Relaxed structures: ZnS0.0625Se0.8125Te0.125/ZnS0.0625Se0.9375 on ZnS0.0625Se0.8125Te0.125(110)

Each layer is strained to the substrate's lattice, and an alloy is one quasirandom cell.

Bulk ZnS0.0625Se0.8125Te0.125, strained in its (110) plane (1 S, 13 Se, 2 Te and 16 Zn atoms), relaxed in r2SCAN+rVV10:
32
Lattice="8.0398 0 0 0 11.37 0 0 0 8.0425" pbc="T T T"
Zn 0.003 5.596 0.918
Se 2.027 4.22 1.006
Se 6.025 4.214 1.001
Zn 4.036 5.67 1.006
Se 2.009 9.997 0.995
Se 6.028 9.991 0.993
Zn 4.033 11.369 1.003
Zn 8.021 0.034 1.064
Zn 1.935 2.703 2.931
Se 4.034 1.405 3
S 8.018 1.389 2.998
Zn 6.094 2.783 3.011
Se 4.034 7.133 2.994
Te 8.027 7.127 3.003
Zn 2.095 8.616 3.015
Zn 5.944 8.638 3.009
Zn 4.015 0.023 5.027
Zn -0.001 0.057 4.963
Te 2.021 4.217 5.031
Se 6.014 4.214 5.027
Zn 4.105 5.758 5.022
Se 2.009 9.997 5.034
Se 6.027 10.001 5.035
Zn 7.948 5.679 5.131
Se 8.019 1.388 7.049
Zn 6.016 2.816 7.038
Zn 2.012 8.552 7.036
Zn 6.039 8.568 7.042
Se 4.039 1.386 7.051
Zn 2.02 2.731 7.13
Se 4.038 7.137 7.054
Se 8.031 7.142 7.063

Bulk ZnS0.0625Se0.9375, strained in its (110) plane (ZnS0.0625Se0.9375), relaxed in r2SCAN+rVV10:
{"group": "Pmm2", "cell": {"a": 7.907, "b": 8.04, "c": 11.37}, "sites": [["S", "1a", 0, 0, 0.1255], ["Se", "1a", 0, 0, 0.6257], ["Se", "1b", 0, 0.5, 0.1261], ["Se", "1b", 0, 0.5, 0.6257], ["Se", "1c", 0.5, 0, 0.1252], ["Se", "1c", 0.5, 0, 0.6254], ["Se", "1d", 0.5, 0.5, 0.1258], ["Se", "1d", 0.5, 0.5, 0.6257], ["Se", "4i", 0.2483, 0.2489, 0.374], ["Se", "4i", 0.249, 0.2483, 0.8773], ["Zn", "2e", 0.2419, 0, 0.0044], ["Zn", "2e", 0.2499, 0, 0.499], ["Zn", "2f", 0.2491, 0.5, 0.498], ["Zn", "2f", 0.2497, 0.5, 0.9994], ["Zn", "2g", 0, 0.2421, 0.2444], ["Zn", "2g", 0, 0.25, 0.7497], ["Zn", "2h", 0.5, 0.2487, 0.7506], ["Zn", "2h", 0.5, 0.2494, 0.2493]]}

A superlattice of the two layers (4 S, 56 Se, 4 Te and 64 Zn atoms), relaxed in r2SCAN:
128
Lattice="8.0398 0 0 0 11.37 0 0 0 31.8985" pbc="T T T"
Zn 0.006 5.594 0.914
Zn 4.028 0.027 0.985
Se 2.027 4.218 0.98
Se 6.025 4.217 1.024
Zn 4.032 5.667 1.031
Se 2.013 10.008 1.009
Se 6.025 10.005 0.974
Zn 8.028 0.046 1.063
Zn 1.936 2.706 2.916
Se 4.036 1.408 3.001
S 8.02 1.392 3.004
Zn 6.096 2.783 3.022
Se 4.039 7.145 3.007
Te 8.027 7.141 2.99
Zn 2.099 8.626 3.023
Zn 5.946 8.656 2.997
Zn 4.017 0.03 5.03
Zn 0.002 0.062 4.97
Te 2.023 4.226 5.016
Se 6.019 4.223 5.032
Zn 4.109 5.764 5.028
Se 2.013 10.004 5.043
Se 6.03 10.008 5.034
Zn 7.951 5.692 5.121
Zn 6.019 2.824 7.04
Zn 2.021 8.559 7.041
Zn 6.047 8.575 7.041
Se 4.041 1.397 7.052
Se 8.023 1.398 7.051
Zn 2.022 2.745 7.123
Se 4.045 7.145 7.057
Se 8.039 7.146 7.063
Zn 4.036 0.007 9.043
Se 2.028 4.227 9.048
Se 6.029 4.224 9.044
Zn 0.007 5.608 8.97
Zn 4.038 5.676 9.046
Se 2.014 10.002 9.041
Se 6.033 9.998 9.035
Zn 8.028 0.04 9.102
Se 4.035 1.413 11.042
S 8.02 1.397 11.036
Zn 1.935 2.712 10.975
Zn 6.096 2.788 11.049
Se 4.036 7.139 11.033
Te 8.029 7.132 11.062
Zn 2.097 8.622 11.06
Zn 5.947 8.645 11.051
Zn 8.037 0.063 13
Zn 4.012 0.04 13.074
Te 2.024 4.217 13.085
Se 6.016 4.216 13.065
Zn 4.107 5.759 13.056
Se 2.01 10.01 13.07
Se 6.023 10.015 13.073
Zn 7.95 5.68 13.193
Se 4.039 1.387 15.117
Se 8.019 1.392 15.085
Zn 6.02 2.824 15.076
Se 4.041 7.148 15.073
Se 8.029 7.151 15.126
Zn 2.012 8.554 15.057
Zn 6.041 8.582 15.078
Zn 2.016 2.742 15.196
Zn 8.033 0.033 17.133
Se 6.038 4.249 17.063
Se 2 4.252 17.112
Zn 4.022 5.663 17.054
Zn 8.036 5.673 17.077
Se 1.994 9.964 17.069
Se 6.045 9.962 17.097
Zn 4.026 11.335 17.097
S 8.038 1.422 19.044
Zn 6.092 2.779 19.038
Se 4.016 7.101 19.038
Zn 2.007 8.514 19.043
Se 4.017 1.431 19.051
Zn 1.942 2.778 19.067
Se -0.001 7.102 19.06
Zn 6.029 8.506 19.055
Zn 8.035 0.04 20.96
Se 1.999 4.247 21.028
Se 6.035 4.245 21.009
Zn 4.017 5.655 21.017
Zn 8.037 5.662 21.034
Se 1.995 9.969 21.011
Se 6.038 9.967 21.016
Zn 4.017 11.356 21.023
Se 4.017 1.421 23.003
Se 8.036 1.415 23.002
Zn 2.002 2.823 23.009
Zn 6.031 2.826 23
Se 4.017 7.109 23.002
Se 8.036 7.109 23.003
Zn 1.996 8.531 23
Zn 6.036 8.53 23.002
Zn 8.035 0.04 25.042
Se 1.998 4.245 24.994
Se 6.034 4.243 24.993
Zn 4.016 5.656 24.988
Zn 8.036 5.664 24.975
Se 1.994 9.968 24.989
Se 6.038 9.969 24.989
Zn 4.016 11.356 24.983
Se 8.037 7.113 26.941
Se 4.018 1.425 26.957
S 8.036 1.417 26.961
Zn 1.943 2.77 26.955
Zn 6.091 2.773 26.963
Se 4.017 7.107 26.962
Zn 2.008 8.518 26.962
Zn 6.026 8.517 26.958
Zn 8.038 0.038 28.878
Se 1.999 4.252 28.907
Se 6.038 4.251 28.926
Zn 4.018 5.658 28.937
Zn 8.039 5.67 28.909
Se 1.995 9.963 28.937
Se 6.043 9.962 28.929
Zn 4.02 11.347 28.926
Se 0 1.421 30.916
Se 4.02 1.429 30.888
Zn 2.01 2.824 30.885
Zn 6.03 2.824 30.911
Se 0.004 7.101 30.886
Se 4.019 7.105 30.935
Zn 2.002 8.534 30.934
Zn 6.04 8.521 30.914
